Relaxed structures: Zn0.375Cd0.625Se/Zn0.375Cd0.1875Mg0.4375Se on InP(001)

Each layer is strained to the substrate's lattice, and an alloy is one quasirandom cell.

Bulk Zn0.375Cd0.1875Mg0.4375Se, strained in its (001) plane (3 Cd, 7 Mg, 16 Se and 6 Zn atoms), relaxed in r2SCAN+rVV10:
32
Lattice="8.3226 0 0 0 8.3226 0 0 0 11.6576" pbc="T T T"
Mg 4.169 0.015 0.684
Cd 8.284 0.036 0.698
Mg 4.167 4.123 0.685
Cd 8.288 4.134 0.697
Se 2.124 4.143 2.236
Se 2.128 8.302 2.192
Se 6.174 0.058 2.264
Se 6.181 4.083 2.302
Mg 2.087 2.031 3.69
Zn 6.215 2.045 3.706
Mg 2.099 6.247 3.7
Mg 6.239 6.253 3.7
Se 4.22 2.031 5.146
Se 8.249 1.975 5.088
Se 4.171 6.312 5.208
Se 0.005 6.357 5.161
Zn 4.193 0.034 6.59
Zn 8.292 0.032 6.602
Cd 8.307 4.141 6.599
Mg 4.205 4.158 6.585
Se 2.088 0.08 7.921
Se 6.236 0.004 8.01
Se 2.153 4.117 8.078
Se 6.195 4.168 8.156
Zn 2.113 2.056 9.388
Zn 6.218 2.052 9.422
Mg 2.118 6.298 9.415
Zn 6.221 6.278 9.435
Se 0.01 2.076 10.7
Se 4.158 2.057 10.801
Se 8.268 6.254 10.777
Se 4.229 6.245 10.884

A superlattice of the two layers (20 Cd, 12 Mg, 48 Se and 16 Zn atoms), relaxed in r2SCAN:
96
Lattice="8.3226 0 0 0 8.3226 0 0 0 35.5209" pbc="T T T"
Cd 4.162 0.056 0.847
Zn 8.297 0.076 0.786
Cd 4.168 4.102 0.85
Cd 8.306 4.114 0.806
Se 1.937 0.141 2.267
Se 6.365 0.128 2.294
Se 2.064 4.041 2.418
Se 6.25 4.045 2.441
Zn 2.03 2.045 3.826
Zn 6.282 2.043 3.834
Cd 2.023 6.297 3.767
Cd 6.289 6.292 3.794
Se 4.154 1.952 5.122
Se 8.32 2.078 5.259
Se 4.149 6.343 5.298
Se 0.003 6.235 5.433
Zn -0.001 0.034 6.666
Zn 4.156 0.031 6.654
Zn 0.001 4.117 6.686
Cd 4.158 4.098 6.677
Se 2.078 0.014 7.993
Se 6.24 0.014 7.989
Se 1.959 4.157 8.139
Se 6.361 4.158 8.136
Cd 2.022 2.031 9.669
Cd 6.3 2.03 9.667
Cd 2.025 6.302 9.676
Cd 6.297 6.302 9.675
Se 4.161 2.072 11.167
Se 4.161 6.25 11.217
Se 0.001 1.946 11.341
Se 0.001 6.379 11.388
Cd 4.161 0.026 12.803
Cd 0.005 4.14 12.793
Cd 4.16 4.134 12.773
Zn 0.006 0.03 12.859
Se 1.995 0.094 14.31
Se 6.334 0.098 14.3
Se 2.094 4.058 14.387
Se 6.232 4.052 14.376
Zn 2.094 2.058 15.79
Zn 6.239 2.057 15.787
Cd 2.098 6.258 15.824
Cd 6.238 6.257 15.798
Se 0.003 2.083 17.121
Se 4.168 2.064 17.168
Se 4.181 6.223 17.431
Se 8.317 6.226 17.381
Mg 4.172 0.057 18.764
Cd 8.305 0.081 18.834
Mg 4.173 4.077 18.796
Cd 8.308 4.069 18.87
Se 2.157 0.019 20.302
Se 6.164 0.076 20.353
Se 2.156 4.128 20.371
Se 6.169 4.076 20.418
Mg 2.102 2.039 21.818
Zn 6.211 2.043 21.811
Mg 2.107 6.269 21.774
Mg 6.221 6.27 21.777
Se 8.251 1.973 23.175
Se 0.001 6.359 23.215
Se 4.225 2.023 23.252
Se 4.164 6.302 23.288
Zn 4.186 0.019 24.668
Zn 8.293 0.023 24.669
Mg 4.189 4.149 24.66
Cd 8.3 4.149 24.664
Se 2.084 0.066 25.996
Se 2.144 4.109 26.147
Se 6.233 8.32 26.07
Se 6.185 4.165 26.212
Zn 2.113 2.047 27.457
Zn 6.212 2.047 27.47
Mg 2.116 6.283 27.474
Zn 6.212 6.275 27.481
Se 0.002 2.062 28.747
Se 8.264 6.257 28.806
Se 4.162 2.059 28.866
Se 4.226 6.252 28.933
Mg 4.187 0.014 30.391
Cd 8.289 0.021 30.396
Mg 4.189 4.136 30.383
Cd 8.292 4.139 30.365
Se 2.12 4.178 31.895
Se 2.132 8.3 31.887
Se 6.187 0.04 31.971
Se 6.206 4.105 31.98
Mg 2.061 2.068 33.318
Zn 6.249 2.062 33.357
Mg 2.064 6.249 33.393
Mg 6.258 6.244 33.412
Se 4.203 2.084 34.697
Se 8.265 1.99 34.761
Se 4.155 6.235 34.843
Se 0.002 6.354 34.917
